Relaxed structures: Fm-3m LiI(110) on I-42d AgInS2(101)

3 cells of LiI(110) on 2 of AgInS2(101), with [001] along [010]; the film is strained by +0.1% and −1.6% in the plane and +0.6% along its normal. The learned potential PET-MAD placed the film on the substrate, for up to three pairs of terminations. DFT then relaxed up to 6 Å on each side of the interface, with the rest of the substrate held and the rest of the film rigid, and the same atoms of each slab alone.

The interface (20 Ag, 27 I, 20 In, 27 Li and 40 S atoms), relaxed in r2SCAN+rVV10:
134
Lattice="5.8769 0 0 0 12.673 0 0 0 57.6" pbc="T T F"
S 1.857 1.02 6.699
S 4.795 7.356 6.699
Ag 3.044 5.902 7.314
Ag 0.106 12.238 7.314
Ag 0.291 2.361 8.052
Ag 3.229 8.698 8.052
S 1.327 4.72 8.431
S 4.266 11.057 8.431
In 2.853 0.431 8.838
In 5.792 6.768 8.838
S 4.291 2.314 9.641
S 1.353 8.65 9.641
In 2.939 4.29 10.287
In 0.001 10.626 10.287
S 4.428 6.169 10.851
S 1.49 12.505 10.851
Ag 0 1.772 11.568
Ag 2.938 8.108 11.568
S 1.529 3.696 12.218
S 4.468 10.033 12.218
Ag 0 5.621 12.869
Ag 2.938 11.958 12.869
S 4.408 1.238 13.573
S 1.469 7.574 13.573
In 2.938 3.134 14.171
In 0 9.471 14.171
S 4.348 5.059 14.822
S 1.409 11.396 14.822
In 0 0.647 15.473
In 2.938 6.984 15.473
S 1.469 2.544 16.07
S 4.408 8.881 16.07
Ag 0 4.497 16.774
Ag 2.938 10.833 16.774
S 4.468 0.085 17.425
S 1.529 6.422 17.425
Ag 2.938 2.01 18.076
Ag 0 8.347 18.076
S 4.408 3.963 18.78
S 1.469 10.299 18.78
In 2.938 5.86 19.378
In 0 12.196 19.378
S 1.409 1.448 20.029
S 4.348 7.785 20.029
In 0 3.373 20.679
In 2.938 9.709 20.679
S 1.469 5.27 21.277
S 4.408 11.606 21.277
Ag 2.938 0.886 21.981
Ag 0 7.222 21.981
S 4.468 2.811 22.632
S 1.529 9.147 22.632
Ag 2.938 4.735 23.283
Ag 0 11.072 23.283
S 1.469 0.352 23.987
S 4.408 6.688 23.987
In 0 2.248 24.584
In 2.938 8.585 24.584
S 1.409 4.173 25.235
S 4.348 10.51 25.235
In 0 6.098 25.886
In 2.938 12.435 25.886
S 4.396 1.669 26.468
S 1.469 7.997 26.493
Ag 3.099 3.741 27.101
Ag 5.757 9.861 27.245
S 1.522 11.758 27.809
S 4.468 5.693 27.868
Ag 0.152 1.111 28.369
Ag 2.769 7.481 28.608
S 1.397 3.22 28.959
S 4.391 9.363 29.317
In 5.826 5.044 29.836
In 2.899 11.284 29.812
S 4.291 0.609 30.185
In 2.978 2.617 30.742
S 1.436 6.86 30.668
In 0.043 8.836 31.192
S 4.321 4.422 31.661
S 1.444 10.787 31.749
Li 5.8 12.663 31.854
Li 2.695 5.983 32.621
I 1.334 2.062 32.871
I 4.485 7.991 33.452
Li 1.748 11.775 34.187
I 4.565 11.997 34.161
I 1.853 5.38 35.584
I 1.702 9.607 36.02
Li 4.66 9.774 35.993
Li 4.792 5.395 36.175
Li 4.649 0.975 36.409
I 1.712 1.062 36.406
Li 1.776 7.378 37.828
I 4.696 3.309 38.108
I 4.702 7.448 38.061
Li 1.762 3.209 38.221
Li 1.722 11.564 38.197
I 4.664 11.605 38.321
I 1.748 1.095 40.333
Li 4.686 1.095 40.333
I 1.748 5.32 40.333
Li 4.686 5.32 40.333
I 1.748 9.544 40.333
Li 4.686 9.544 40.333
Li 1.748 3.208 42.457
I 4.686 3.208 42.457
Li 1.748 7.432 42.457
I 4.686 7.432 42.457
Li 1.748 11.656 42.457
I 4.686 11.656 42.457
I 1.748 1.095 44.581
Li 4.686 1.095 44.581
I 1.748 5.32 44.581
Li 4.686 5.32 44.581
I 1.748 9.544 44.581
Li 4.686 9.544 44.581
Li 1.746 3.213 46.579
Li 1.746 7.437 46.579
Li 1.746 11.661 46.579
I 4.687 3.206 46.677
I 4.687 7.431 46.677
I 4.687 11.655 46.677
I 1.748 1.099 48.729
I 1.748 5.323 48.729
I 1.748 9.547 48.729
Li 4.686 1.102 49.033
Li 4.686 5.327 49.033
Li 4.686 9.551 49.033
Li 1.747 3.211 50.51
Li 1.747 7.435 50.51
Li 1.747 11.659 50.51
I 4.685 3.212 50.964
I 4.685 7.436 50.964
I 4.685 11.66 50.964

The strained slab of Fm-3m LiI(110) alone (27 I and 27 Li atoms), relaxed in r2SCAN+rVV10:
54
Lattice="5.8769 0 0 0 12.673 0 0 0 30.24" pbc="T T F"
I 4.683 3.212 6.615
I 4.683 7.436 6.615
I 4.683 11.66 6.615
Li 1.743 3.214 7.066
Li 1.743 7.438 7.066
Li 1.743 11.662 7.066
Li 4.683 1.101 8.552
Li 4.683 5.325 8.552
Li 4.683 9.549 8.552
I 1.745 1.102 8.852
I 1.745 5.326 8.852
I 1.745 9.55 8.852
I 4.681 3.213 10.896
I 4.681 7.437 10.896
I 4.681 11.661 10.896
Li 1.743 3.216 10.989
Li 1.743 7.44 10.989
Li 1.743 11.665 10.989
I 1.745 1.101 12.994
Li 4.683 1.101 12.994
I 1.745 5.325 12.994
Li 4.683 5.325 12.994
I 1.745 9.549 12.994
Li 4.683 9.549 12.994
Li 1.745 3.213 15.118
I 4.683 3.213 15.118
Li 1.745 7.437 15.118
I 4.683 7.437 15.118
Li 1.745 11.661 15.118
I 4.683 11.661 15.118
I 1.745 1.101 17.242
Li 4.683 1.101 17.242
I 1.745 5.325 17.242
Li 4.683 5.325 17.242
I 1.745 9.549 17.242
Li 4.683 9.549 17.242
Li 1.743 3.218 19.24
Li 1.743 7.442 19.24
Li 1.743 11.667 19.24
I 4.683 3.212 19.338
I 4.683 7.436 19.338
I 4.683 11.66 19.338
I 1.744 1.104 21.39
I 1.744 5.328 21.39
I 1.744 9.553 21.39
Li 4.683 1.107 21.694
Li 4.683 5.332 21.694
Li 4.683 9.556 21.694
Li 1.744 3.216 23.171
Li 1.744 7.44 23.171
Li 1.744 11.665 23.171
I 4.682 3.217 23.625
I 4.682 7.441 23.625
I 4.682 11.665 23.625

The interface (20 Ag, 27 I, 20 In, 27 Li and 40 S atoms), relaxed in r2SCAN+rVV10:
134
Lattice="5.8769 0 0 0 12.673 0 0 0 57.6" pbc="T T F"
S 1.343 4.84 6.849
S 4.282 11.176 6.849
S 4.412 2.443 7.754
S 1.473 8.779 7.754
In 3.315 0.31 8.051
In 0.377 6.646 8.051
In 2.949 4.234 8.567
In 0.01 10.57 8.567
S 4.25 6.24 9.362
S 1.311 12.576 9.362
Ag 5.675 1.953 9.871
Ag 2.737 8.29 9.871
S 1.563 3.679 10.582
S 4.501 10.016 10.582
Ag 0.02 5.591 11.201
Ag 2.958 11.927 11.201
S 4.408 1.238 11.954
S 1.469 7.574 11.954
In 2.938 3.134 12.551
In 0 9.471 12.551
S 4.348 5.059 13.202
S 1.409 11.396 13.202
In 0 0.647 13.853
In 2.938 6.984 13.853
S 1.469 2.544 14.45
S 4.408 8.881 14.45
Ag 0 4.497 15.155
Ag 2.938 10.833 15.155
S 4.468 0.085 15.805
S 1.529 6.422 15.805
Ag 2.938 2.01 16.456
Ag 0 8.347 16.456
S 4.408 3.963 17.16
S 1.469 10.299 17.16
In 2.938 5.86 17.758
In 0 12.196 17.758
S 1.409 1.448 18.409
S 4.348 7.785 18.409
In 0 3.373 19.06
In 2.938 9.709 19.06
S 1.469 5.27 19.657
S 4.408 11.606 19.657
Ag 2.938 0.886 20.361
Ag 0 7.222 20.361
S 4.468 2.811 21.012
S 1.529 9.147 21.012
Ag 2.938 4.735 21.663
Ag 0 11.072 21.663
S 1.469 0.352 22.367
S 4.408 6.688 22.367
In 0 2.248 22.965
In 2.938 8.585 22.965
S 1.409 4.173 23.616
S 4.348 10.51 23.616
In 0 6.098 24.266
In 2.938 12.435 24.266
S 4.408 1.658 24.864
S 1.469 7.995 24.864
Ag 2.938 3.611 25.568
Ag 0 9.948 25.568
S 4.468 5.536 26.219
S 1.529 11.872 26.219
Ag 3.103 7.578 26.77
Ag 0 1.12 26.864
S 1.415 3.088 27.595
S 4.456 9.526 27.616
In 5.846 4.994 28.2
In 2.968 11.416 28.186
S 1.487 6.926 28.648
S 4.293 0.709 28.834
In 0.195 8.907 29.402
In 2.741 2.505 29.604
S 4.12 4.581 29.946
S 1.533 10.877 30.13
Ag 3.238 7.053 30.381
Ag 5.771 0.195 30.79
Ag 5.479 3.23 31.39
S 5.163 8.114 31.47
Ag 3.323 9.788 31.486
S 1.554 1.919 31.697
I 4.202 12.083 33.173
Li 1.45 0.073 33.357
Li 0.119 8.038 33.846
Li 1.139 3.522 33.921
I 3.926 3.737 33.887
I 3.087 7.903 34.105
I 0.905 1.455 35.777
Li 3.857 1.705 35.921
Li 3.573 5.792 35.942
I 0.631 5.706 36.005
I 0.533 10.044 35.951
Li 3.485 9.863 36.07
Li 0.676 7.928 37.965
I 3.624 12.139 37.98
I 3.639 3.63 38.072
Li 0.7 3.732 38.116
I 3.604 7.872 38.146
Li 0.678 12.047 38.06
I 0.685 1.551 40.181
Li 3.623 1.551 40.181
I 0.685 5.776 40.181
Li 3.623 5.776 40.181
I 0.685 10 40.181
Li 3.623 10 40.181
Li 0.685 3.663 42.305
I 3.623 3.663 42.305
Li 0.685 7.888 42.305
I 3.623 7.888 42.305
Li 0.685 12.112 42.305
I 3.623 12.112 42.305
I 0.685 1.551 44.429
Li 3.623 1.551 44.429
I 0.685 5.776 44.429
Li 3.623 5.776 44.429
I 0.685 10 44.429
Li 3.623 10 44.429
Li 0.683 3.668 46.427
Li 0.683 7.893 46.427
Li 0.683 12.117 46.427
I 3.624 3.662 46.525
I 3.624 7.886 46.525
I 3.624 12.111 46.525
I 0.685 1.555 48.577
I 0.685 5.779 48.577
I 0.685 10.003 48.577
Li 3.623 1.558 48.881
Li 3.623 5.782 48.881
Li 3.623 10.007 48.881
Li 0.684 3.667 50.358
Li 0.684 7.891 50.358
Li 0.684 12.115 50.358
I 3.622 3.667 50.812
I 3.622 7.892 50.812
I 3.622 12.116 50.812
